Relaxed structures: P-4m2 HgCdTe2(100) [zincblende (110)] on Pnma SrZrO3(001)

3 cells of HgCdTe2(100) on 2 of SrZrO3(001), with [011] along [010]; the film is strained by +3.1% and +2.3% in the plane and −2.3% along its normal. The learned potential PET-MAD placed the film on the substrate, for up to three pairs of terminations. DFT then relaxed up to 6 Å on each side of the interface, with the rest of the substrate held and the rest of the film rigid, and the same atoms of each slab alone.

The interface (15 Cd, 15 Hg, 84 O, 28 Sr, 30 Te and 28 Zr atoms), relaxed in r2SCAN+rVV10:
200
Lattice="0 8.203 0 -11.6516 0 0 0 0 56" pbc="T T F"
O -7.798 0.058 7.147
O -1.972 0.058 7.147
O -9.795 3.995 7.27
O -3.969 3.995 7.27
O -11.533 6.17 7.823
O -5.707 6.17 7.823
Sr -8.857 6.202 8.104
Sr -3.032 6.202 8.104
Sr -8.7 2.092 8.196
Sr -2.874 2.092 8.196
Zr -6.155 8.143 8.172
Zr -0.329 8.143 8.172
Zr -11.448 4.144 8.261
Zr -5.622 4.144 8.261
O -5.961 2.047 8.385
O -0.136 2.047 8.385
O -7.567 4.371 9.346
O -1.741 4.371 9.346
O -10.204 8.005 9.611
O -4.378 8.005 9.611
O -7.256 7.757 9.736
O -1.43 7.757 9.736
O -10.532 4.295 10.006
O -4.706 4.295 10.006
O -8.798 2.05 10.701
O -2.972 2.05 10.701
Sr -11.504 2.05 11.096
Sr -5.678 2.05 11.096
Zr -8.694 4.105 11.087
Zr -2.868 4.105 11.087
Sr -5.908 6.191 11.101
Sr -0.083 6.191 11.101
Zr -8.762 8.201 11.101
Zr -2.936 8.201 11.101
O -8.745 6.142 11.522
O -2.919 6.142 11.522
O -7.064 0.313 12.332
O -1.238 0.313 12.332
O -7.064 3.789 12.332
O -1.238 3.789 12.332
O -9.977 0.313 12.768
O -4.151 0.313 12.768
O -9.977 3.789 12.768
O -4.151 3.789 12.768
O -11.544 6.152 13.575
O -5.718 6.152 13.575
Zr -5.826 0 13.996
Zr 0 0 13.996
Sr -8.561 2.051 13.96
Sr -2.735 2.051 13.96
Zr -5.826 4.102 13.996
Zr 0 4.102 13.996
Sr -8.917 6.152 14.031
Sr -3.091 6.152 14.031
O -5.933 2.051 14.416
O -0.107 2.051 14.416
O -7.5 4.414 15.223
O -1.675 4.414 15.223
O -7.5 7.89 15.223
O -1.675 7.89 15.223
O -10.413 4.414 15.659
O -4.588 4.414 15.659
O -10.413 7.89 15.659
O -4.588 7.89 15.659
O -8.846 2.051 16.466
O -3.02 2.051 16.466
Zr -8.739 0 16.887
Zr -2.913 0 16.887
Sr -11.474 2.051 16.922
Sr -5.648 2.051 16.922
Zr -8.739 4.102 16.887
Zr -2.913 4.102 16.887
Sr -6.004 6.152 16.851
Sr -0.178 6.152 16.851
O -8.631 6.152 17.307
O -2.806 6.152 17.307
O -7.064 0.313 18.114
O -1.238 0.313 18.114
O -7.064 3.789 18.114
O -1.238 3.789 18.114
O -9.977 0.313 18.55
O -4.151 0.313 18.55
O -9.977 3.789 18.55
O -4.151 3.789 18.55
O -11.544 6.152 19.357
O -5.718 6.152 19.357
Sr -8.561 2.051 19.742
Sr -2.735 2.051 19.742
Zr -5.826 0 19.777
Zr 0 0 19.777
Zr -5.826 4.102 19.777
Zr 0 4.102 19.777
Sr -8.917 6.152 19.813
Sr -3.091 6.152 19.813
O -5.933 2.051 20.198
O -0.107 2.051 20.198
O -7.5 4.414 21.005
O -1.675 4.414 21.005
O -7.5 7.89 21.005
O -1.675 7.89 21.005
O -4.55 7.836 21.354
O -10.385 7.877 21.386
O -10.432 4.33 21.479
O -4.596 4.396 21.466
O -2.957 2.059 22.244
O -8.636 2.051 22.268
Zr -2.914 -0.001 22.642
Sr -11.588 2.05 22.643
Sr -0.149 6.144 22.642
Zr -8.743 0.001 22.676
Sr -5.767 2.035 22.69
Zr -8.782 4.087 22.709
Zr -2.929 4.099 22.662
Sr -5.973 6.169 22.67
O -2.807 6.15 23.04
O -8.766 6.143 23.068
O -1.126 3.847 23.792
O -6.953 3.963 23.809
O -4.454 0.329 23.99
O -10.246 0.54 24.022
O -1.467 0.294 24.111
O -7.326 0.075 24.218
O -4.079 3.844 24.403
O -9.878 3.777 24.471
O -11.615 6.205 25.189
O -5.629 6.112 25.314
Zr -11.395 0.069 25.549
Sr -2.8 2.026 25.528
Zr -5.93 4.047 25.487
Sr -2.942 6.107 25.504
Zr -0.155 4.135 25.558
Sr -8.771 6.13 25.605
Zr -5.583 8.202 25.593
Sr -8.604 1.948 25.8
O -5.943 2.007 25.752
O -0.211 2.023 26.173
O -1.832 4.275 26.449
O -9.803 8.124 26.591
O -3.836 8.08 26.59
O -7.531 4.219 26.662
Te -10.65 4.874 28.447
Te -7.019 7.671 28.41
Cd -0.621 2.542 28.473
Te -3.413 2.569 28.671
Cd -7.808 4.926 28.723
Cd -4.257 8.137 28.797
Te -10.959 0.958 30.546
Hg -0.055 6.425 30.623
Hg -8.134 0.846 30.674
Te -2.978 6.508 30.686
Te -6.919 3.493 30.877
Hg -4.111 3.99 30.976
Te -3.088 2.274 32.945
Cd -0.218 2.328 32.944
Te -10.856 5.008 32.945
Cd -7.986 5.062 32.944
Te -6.972 7.743 32.945
Cd -4.102 7.796 32.944
Te -10.877 0.907 35.196
Hg -8.007 0.955 35.198
Te -6.993 3.642 35.196
Hg -4.123 3.689 35.198
Te -3.109 6.376 35.196
Hg -0.239 6.423 35.198
Te -3.088 2.274 37.449
Cd -0.218 2.328 37.448
Te -10.856 5.008 37.449
Cd -7.986 5.062 37.448
Te -6.972 7.743 37.449
Cd -4.102 7.796 37.448
Te -10.877 0.907 39.7
Hg -8.007 0.955 39.702
Te -6.993 3.642 39.7
Hg -4.123 3.689 39.702
Te -3.109 6.376 39.7
Hg -0.239 6.423 39.702
Te -3.088 2.274 41.954
Cd -0.218 2.328 41.952
Te -10.856 5.008 41.954
Cd -7.986 5.062 41.952
Te -6.972 7.743 41.954
Cd -4.102 7.796 41.952
Te -10.877 0.907 44.205
Hg -8.007 0.955 44.207
Te -6.993 3.642 44.205
Hg -4.123 3.689 44.207
Te -3.109 6.376 44.205
Hg -0.239 6.423 44.207
Te -3.073 2.227 46.446
Te -10.841 4.961 46.446
Te -6.957 7.696 46.446
Cd -0.204 2.285 46.511
Cd -7.972 5.019 46.511
Cd -4.088 7.753 46.511
Hg -8.275 1.319 48.11
Hg -4.391 4.053 48.11
Hg -0.507 6.788 48.11
Te -10.944 0.993 48.856
Te -7.061 3.727 48.856
Te -3.177 6.461 48.856

The strained slab of P-4m2 HgCdTe2(100) [zincblende (110)] alone (15 Cd, 15 Hg and 30 Te atoms), relaxed in r2SCAN+rVV10:
60
Lattice="0 8.203 0 -11.6516 0 0 0 0 33.6" pbc="T T F"
Te -3.147 2.349 6.505
Te -10.916 5.083 6.505
Te -7.032 7.818 6.505
Cd -0.477 2.678 7.288
Cd -8.246 5.413 7.288
Cd -4.362 8.146 7.288
Hg -7.936 0.895 8.836
Hg -4.053 3.629 8.836
Hg -0.17 6.364 8.836
Te -10.827 0.867 8.966
Te -6.943 3.601 8.965
Te -3.058 6.336 8.966
Te -3.076 2.269 11.185
Cd -0.206 2.323 11.184
Te -10.844 5.004 11.185
Cd -7.974 5.057 11.184
Te -6.96 7.738 11.185
Cd -4.09 7.792 11.184
Te -10.865 0.903 13.436
Hg -7.995 0.95 13.438
Te -6.981 3.637 13.436
Hg -4.111 3.685 13.438
Te -3.097 6.372 13.436
Hg -0.227 6.419 13.438
Te -3.076 2.269 15.689
Cd -0.206 2.323 15.688
Te -10.844 5.004 15.689
Cd -7.974 5.057 15.688
Te -6.96 7.738 15.689
Cd -4.09 7.792 15.688
Te -10.865 0.903 17.94
Hg -7.995 0.95 17.942
Te -6.981 3.637 17.94
Hg -4.111 3.685 17.942
Te -3.097 6.372 17.94
Hg -0.227 6.419 17.942
Te -3.076 2.269 20.193
Cd -0.206 2.323 20.192
Te -10.844 5.004 20.193
Cd -7.974 5.057 20.192
Te -6.96 7.738 20.193
Cd -4.09 7.792 20.192
Te -10.865 0.903 22.444
Hg -7.995 0.95 22.446
Te -6.981 3.637 22.444
Hg -4.111 3.685 22.446
Te -3.097 6.372 22.444
Hg -0.227 6.419 22.446
Te -3.061 2.222 24.686
Te -10.829 4.957 24.686
Te -6.945 7.691 24.686
Cd -0.192 2.28 24.751
Cd -7.96 5.014 24.751
Cd -4.076 7.749 24.751
Hg -8.263 1.314 26.35
Hg -4.379 4.049 26.35
Hg -0.495 6.783 26.35
Te -10.932 0.988 27.096
Te -7.049 3.722 27.096
Te -3.165 6.457 27.096

The interface (15 Cd, 15 Hg, 84 O, 28 Sr, 30 Te and 28 Zr atoms), relaxed in r2SCAN+rVV10:
200
Lattice="0 8.203 0 -11.6516 0 0 0 0 56" pbc="T T F"
O -9.732 0.054 7.211
O -3.907 0.054 7.211
O -9.732 4.051 7.21
O -3.906 4.051 7.21
O -6.043 6.154 7.714
O -0.218 6.154 7.714
Sr -8.597 6.155 7.922
Sr -2.771 6.155 7.922
Sr -8.569 2.054 8.085
Sr -2.743 2.054 8.085
O -6.005 2.052 8.159
O -0.179 2.052 8.159
Zr -11.409 4.15 8.153
Zr -5.583 4.15 8.153
Zr -11.409 8.158 8.153
Zr -5.584 8.158 8.153
O -7.525 4.293 9.306
O -1.699 4.293 9.306
O -7.524 8.012 9.307
O -1.698 8.012 9.307
O -10.53 4.355 9.907
O -4.704 4.355 9.907
O -10.528 7.947 9.905
O -4.703 7.947 9.905
O -8.913 2.052 10.578
O -3.087 2.052 10.578
Zr -8.702 0.008 10.978
Zr -2.876 0.008 10.978
Sr -11.468 2.052 11.039
Sr -5.642 2.052 11.039
Zr -8.701 4.094 10.978
Zr -2.876 4.094 10.978
Sr -6.022 6.154 11.011
Sr -0.196 6.154 11.011
O -8.619 6.153 11.387
O -2.793 6.153 11.387
O -7.064 0.313 12.23
O -1.238 0.313 12.23
O -7.064 3.789 12.23
O -1.238 3.789 12.23
O -9.977 0.313 12.667
O -4.151 0.313 12.667
O -9.977 3.789 12.667
O -4.151 3.789 12.667
O -11.544 6.152 13.473
O -5.718 6.152 13.473
Zr -5.826 0 13.894
Zr 0 0 13.894
Sr -8.561 2.051 13.858
Sr -2.735 2.051 13.858
Zr -5.826 4.102 13.894
Zr 0 4.102 13.894
Sr -8.917 6.152 13.93
Sr -3.091 6.152 13.93
O -5.933 2.051 14.315
O -0.107 2.051 14.315
O -7.5 4.414 15.121
O -1.675 4.414 15.121
O -7.5 7.89 15.121
O -1.675 7.89 15.121
O -10.413 4.414 15.558
O -4.588 4.414 15.558
O -10.413 7.89 15.558
O -4.588 7.89 15.558
O -8.846 2.051 16.364
O -3.02 2.051 16.364
Sr -6.004 6.152 16.749
Sr -0.178 6.152 16.749
Zr -8.739 0 16.785
Zr -2.913 0 16.785
Sr -11.474 2.051 16.821
Sr -5.648 2.051 16.821
Zr -8.739 4.102 16.785
Zr -2.913 4.102 16.785
O -8.631 6.152 17.206
O -2.806 6.152 17.206
O -7.064 0.313 18.012
O -1.238 0.313 18.012
O -7.064 3.789 18.012
O -1.238 3.789 18.012
O -9.977 0.313 18.449
O -4.151 0.313 18.449
O -9.977 3.789 18.449
O -4.151 3.789 18.449
O -11.544 6.152 19.255
O -5.718 6.152 19.255
Sr -8.561 2.051 19.64
Sr -2.735 2.051 19.64
Zr -5.826 0 19.676
Zr 0 0 19.676
Zr -5.826 4.102 19.676
Zr 0 4.102 19.676
Sr -8.917 6.152 19.712
Sr -3.091 6.152 19.712
O -5.933 2.051 20.096
O -0.107 2.051 20.096
O -7.5 4.414 20.903
O -1.675 4.414 20.903
O -7.5 7.89 20.903
O -1.675 7.89 20.903
O -10.394 4.419 21.338
O -4.574 4.414 21.331
O -10.378 7.877 21.339
O -4.584 7.902 21.34
O -3.024 2.053 22.137
O -8.87 2.052 22.197
Sr -0.208 6.132 22.519
Sr -5.955 6.162 22.535
Zr -2.953 0.013 22.578
Sr -11.454 2.103 22.551
Sr -5.603 2.07 22.556
Zr -8.774 4.122 22.593
Zr -2.927 4.089 22.605
Zr -8.719 8.199 22.575
O -8.49 6.152 22.994
O -2.817 6.158 22.98
O -1.129 0.284 23.633
O -1.105 3.894 23.607
O -6.908 0.323 23.682
O -7.048 3.686 23.819
O -4.198 3.79 24.24
O -9.893 0.167 24.287
O -4.076 0.263 24.297
O -9.937 3.972 24.272
O -5.647 6.114 25.127
O -11.582 6.186 25.141
Zr -0.134 0.071 25.287
Zr -6.006 4.073 25.422
Zr -0.27 4.085 25.449
Sr -8.976 6.15 25.439
Sr -8.819 2.066 25.526
Sr -3.054 6.196 25.462
Zr -6.009 8.174 25.453
O -11.442 2.078 25.686
Sr -3.059 1.994 25.813
O -5.601 2.075 26.129
O -2.035 4.131 26.22
O -7.7 8.03 26.278
O -1.704 8.141 26.488
O -7.616 4.376 26.557
Te -11.374 5.112 28.405
Te -4.412 7.39 28.36
Cd -5.694 1.735 28.544
Cd -1.531 7.39 28.544
Cd -8.492 4.566 28.624
Te -8.423 1.834 28.732
Te -4.048 3.242 30.418
Hg -1.002 3.536 30.375
Te -0.414 0.71 30.635
Hg -5.016 5.847 30.752
Te -7.869 6.148 30.793
Hg -9.291 0.379 30.939
Cd -5.134 1.945 32.88
Te -8.004 1.998 32.881
Cd -9.018 4.679 32.88
Te -0.236 4.733 32.881
Cd -1.25 7.414 32.88
Te -4.12 7.467 32.881
Hg -9.039 0.583 35.134
Te -0.258 0.631 35.132
Hg -1.271 3.318 35.134
Te -4.142 3.365 35.132
Te -8.025 6.099 35.132
Hg -5.155 6.052 35.134
Cd -5.134 1.945 37.384
Te -8.004 1.998 37.386
Cd -9.018 4.679 37.384
Te -0.236 4.733 37.386
Cd -1.25 7.414 37.384
Te -4.12 7.467 37.386
Hg -9.039 0.583 39.638
Te -0.258 0.631 39.636
Hg -1.271 3.318 39.638
Te -4.142 3.365 39.636
Te -8.025 6.099 39.636
Hg -5.155 6.052 39.638
Cd -5.134 1.945 41.889
Te -8.004 1.998 41.89
Cd -9.018 4.679 41.889
Te -0.236 4.733 41.89
Cd -1.25 7.414 41.889
Te -4.12 7.467 41.89
Hg -9.039 0.583 44.143
Te -0.258 0.631 44.141
Hg -1.271 3.318 44.143
Te -4.142 3.365 44.141
Te -8.025 6.099 44.141
Hg -5.155 6.052 44.143
Te -7.989 2.046 46.382
Cd -5.12 1.988 46.447
Cd -9.004 4.722 46.447
Te -0.221 4.78 46.382
Te -4.105 7.514 46.382
Cd -1.236 7.457 46.447
Hg -9.307 0.219 48.047
Hg -1.54 2.954 48.047
Hg -5.424 5.688 48.047
Te -0.325 0.546 48.792
Te -4.209 3.28 48.792
Te -8.093 6.014 48.792

The interface (15 Cd, 15 Hg, 84 O, 28 Sr, 30 Te and 28 Zr atoms), relaxed in r2SCAN+rVV10:
200
Lattice="0 8.203 0 -11.6516 0 0 0 0 56" pbc="T T F"
O -9.732 0.054 7.045
O -3.907 0.054 7.045
O -9.732 4.051 7.045
O -3.906 4.051 7.045
O -6.043 6.154 7.548
O -0.218 6.154 7.548
Sr -8.597 6.155 7.757
Sr -2.771 6.155 7.757
Sr -8.569 2.054 7.919
Sr -2.743 2.054 7.919
O -6.005 2.052 7.993
O -0.179 2.052 7.993
Zr -11.409 4.15 7.988
Zr -5.583 4.15 7.988
Zr -11.409 8.158 7.987
Zr -5.584 8.158 7.987
O -7.525 4.293 9.14
O -1.699 4.293 9.14
O -7.524 8.012 9.141
O -1.698 8.012 9.141
O -10.53 4.355 9.742
O -4.704 4.355 9.742
O -10.528 7.947 9.739
O -4.703 7.947 9.739
O -8.913 2.052 10.412
O -3.087 2.052 10.412
Zr -8.702 0.008 10.812
Zr -2.876 0.008 10.812
Zr -8.701 4.094 10.813
Zr -2.876 4.094 10.813
Sr -6.022 6.154 10.846
Sr -0.196 6.154 10.846
Sr -11.468 2.052 10.873
Sr -5.642 2.052 10.873
O -8.619 6.153 11.222
O -2.793 6.153 11.222
O -7.064 0.313 12.065
O -1.238 0.313 12.065
O -7.064 3.789 12.065
O -1.238 3.789 12.065
O -9.977 0.313 12.501
O -4.151 0.313 12.501
O -9.977 3.789 12.501
O -4.151 3.789 12.501
O -11.544 6.152 13.308
O -5.718 6.152 13.308
Zr -5.826 0 13.728
Zr 0 0 13.728
Sr -8.561 2.051 13.693
Sr -2.735 2.051 13.693
Zr -5.826 4.102 13.728
Zr 0 4.102 13.728
Sr -8.917 6.152 13.764
Sr -3.091 6.152 13.764
O -5.933 2.051 14.149
O -0.107 2.051 14.149
O -7.5 4.414 14.956
O -1.675 4.414 14.956
O -7.5 7.89 14.956
O -1.675 7.89 14.956
O -10.413 4.414 15.392
O -4.588 4.414 15.392
O -10.413 7.89 15.392
O -4.588 7.89 15.392
O -8.846 2.051 16.199
O -3.02 2.051 16.199
Zr -8.739 0 16.619
Zr -2.913 0 16.619
Zr -8.739 4.102 16.619
Zr -2.913 4.102 16.619
Sr -6.004 6.152 16.584
Sr -0.178 6.152 16.584
Sr -11.474 2.051 16.655
Sr -5.648 2.051 16.655
O -8.631 6.152 17.04
O -2.806 6.152 17.04
O -7.064 0.313 17.847
O -1.238 0.313 17.847
O -7.064 3.789 17.847
O -1.238 3.789 17.847
O -9.977 0.313 18.283
O -4.151 0.313 18.283
O -9.977 3.789 18.283
O -4.151 3.789 18.283
O -11.544 6.152 19.09
O -5.718 6.152 19.09
Zr -5.826 0 19.51
Zr 0 0 19.51
Sr -8.561 2.051 19.475
Sr -2.735 2.051 19.475
Zr -5.826 4.102 19.51
Zr 0 4.102 19.51
Sr -8.917 6.152 19.546
Sr -3.091 6.152 19.546
O -5.933 2.051 19.931
O -0.107 2.051 19.931
O -7.5 4.414 20.738
O -1.675 4.414 20.738
O -7.5 7.89 20.738
O -1.675 7.89 20.738
O -10.394 4.426 21.164
O -4.569 4.426 21.165
O -10.409 7.886 21.18
O -4.563 7.875 21.176
O -8.854 2.047 21.993
O -3.047 2.049 22.036
Sr -11.434 2.053 22.398
Sr -5.623 2.086 22.379
Zr -8.759 4.096 22.429
Zr -2.943 4.122 22.42
Sr -6.007 6.129 22.375
Sr -0.14 6.147 22.402
Zr -8.777 8.201 22.413
Zr -2.909 8.191 22.411
O -8.584 6.156 22.829
O -2.691 6.155 22.842
O -6.968 0.302 23.511
O -1.115 0.305 23.534
O -1.172 3.75 23.543
O -6.936 3.857 23.473
O -9.921 0.204 24.125
O -4.109 0.173 24.108
O -9.988 3.855 24.064
O -4.141 3.96 24.086
O -11.493 6.131 25.079
O -5.726 6.178 25.079
Zr -5.973 0.074 25.162
Zr -0.229 4.053 25.244
Zr -0.222 0.019 25.302
Zr -6.092 4.073 25.275
Sr -3.114 6.136 25.327
Sr -8.922 6.183 25.296
Sr -3.011 2.084 25.353
Sr -8.909 2.021 25.543
O -5.59 2.072 25.618
O -11.435 2.058 25.787
O -7.845 4.141 26.095
O -1.878 4.235 26.236
O -1.909 8.095 26.188
O -7.586 8.149 26.324
Te -5.784 5.055 28.387
Te -10.177 7.609 28.351
Hg -7.311 7.478 28.516
Te -2.417 2.051 28.593
Hg -11.375 1.853 28.978
Hg -3.135 4.593 29.183
Cd -6.963 3.64 30.531
Te -6.232 0.864 30.62
Te -9.89 3.589 30.624
Cd -10.907 6.237 30.692
Cd -3.425 0.77 30.832
Te -2.083 6.467 30.877
Hg -10.99 2.181 32.944
Te -2.208 2.229 32.942
Hg -3.222 4.916 32.944
Te -6.092 4.963 32.942
Hg -7.106 7.65 32.944
Te -9.976 7.697 32.942
Cd -3.201 0.809 35.194
Te -6.071 0.862 35.195
Cd -7.085 3.543 35.194
Te -9.955 3.596 35.195
Cd -10.969 6.277 35.194
Te -2.187 6.331 35.195
Hg -10.99 2.181 37.448
Te -2.208 2.229 37.446
Hg -3.222 4.916 37.448
Te -6.092 4.963 37.446
Hg -7.106 7.65 37.448
Te -9.976 7.697 37.446
Cd -3.201 0.809 39.698
Te -6.071 0.862 39.7
Cd -7.085 3.543 39.698
Te -9.955 3.596 39.7
Cd -10.969 6.277 39.698
Te -2.187 6.331 39.7
Hg -10.99 2.181 41.953
Te -2.208 2.229 41.951
Hg -3.222 4.916 41.953
Te -6.092 4.963 41.951
Hg -7.106 7.65 41.953
Te -9.976 7.697 41.951
Cd -3.201 0.809 44.203
Te -6.071 0.862 44.204
Cd -7.085 3.543 44.203
Te -9.955 3.596 44.204
Cd -10.969 6.277 44.203
Te -2.187 6.331 44.204
Te -2.165 2.258 46.426
Te -6.049 4.992 46.426
Te -9.933 7.726 46.426
Hg -10.926 2.233 46.559
Hg -3.158 4.967 46.559
Hg -7.042 7.702 46.559
Cd -3.458 0.449 48.114
Cd -7.342 3.183 48.114
Cd -11.226 5.918 48.114
Te -6.136 0.768 48.893
Te -10.02 3.502 48.893
Te -2.252 6.236 48.893

The strained slab of P-4m2 HgCdTe2(100) [zincblende (110)] alone (15 Cd, 15 Hg and 30 Te atoms), relaxed in r2SCAN+rVV10:
60
Lattice="0 8.203 0 -11.6516 0 0 0 0 34.56" pbc="T T F"
Te -2.308 2.207 6.99
Te -6.192 4.94 6.99
Te -10.076 7.674 6.99
Hg -11.305 1.853 7.762
Hg -3.538 4.588 7.762
Hg -7.422 7.322 7.761
Cd -3.231 0.905 9.315
Cd -7.114 3.639 9.315
Cd -10.998 6.373 9.315
Te -6.1 0.96 9.411
Te -9.984 3.694 9.411
Te -2.216 6.429 9.411
Hg -11.034 2.227 11.635
Te -2.252 2.275 11.633
Te -6.136 5.009 11.633
Hg -3.266 4.962 11.635
Te -10.02 7.744 11.633
Hg -7.15 7.696 11.635
Te -6.115 0.908 13.886
Cd -3.245 0.855 13.885
Te -9.999 3.643 13.886
Cd -7.129 3.589 13.885
Cd -11.013 6.324 13.885
Te -2.231 6.377 13.886
Hg -11.034 2.227 16.139
Te -2.252 2.275 16.137
Te -6.136 5.009 16.137
Hg -3.266 4.962 16.139
Te -10.02 7.744 16.137
Hg -7.15 7.696 16.139
Te -6.115 0.908 18.391
Cd -3.245 0.855 18.39
Te -9.999 3.643 18.391
Cd -7.129 3.589 18.39
Cd -11.013 6.324 18.39
Te -2.231 6.377 18.391
Hg -11.034 2.227 20.644
Te -2.252 2.275 20.642
Te -6.136 5.009 20.642
Hg -3.266 4.962 20.644
Te -10.02 7.744 20.642
Hg -7.15 7.696 20.644
Te -6.115 0.908 22.895
Cd -3.245 0.855 22.894
Te -9.999 3.643 22.895
Cd -7.129 3.589 22.894
Cd -11.013 6.324 22.894
Te -2.231 6.377 22.895
Te -2.209 2.304 25.117
Te -6.093 5.038 25.117
Te -9.977 7.773 25.117
Hg -10.97 2.279 25.25
Hg -3.202 5.014 25.25
Hg -7.086 7.748 25.25
Cd -3.502 0.495 26.805
Cd -7.386 3.229 26.805
Cd -11.27 5.964 26.805
Te -6.18 0.814 27.584
Te -10.064 3.548 27.584
Te -2.296 6.282 27.584
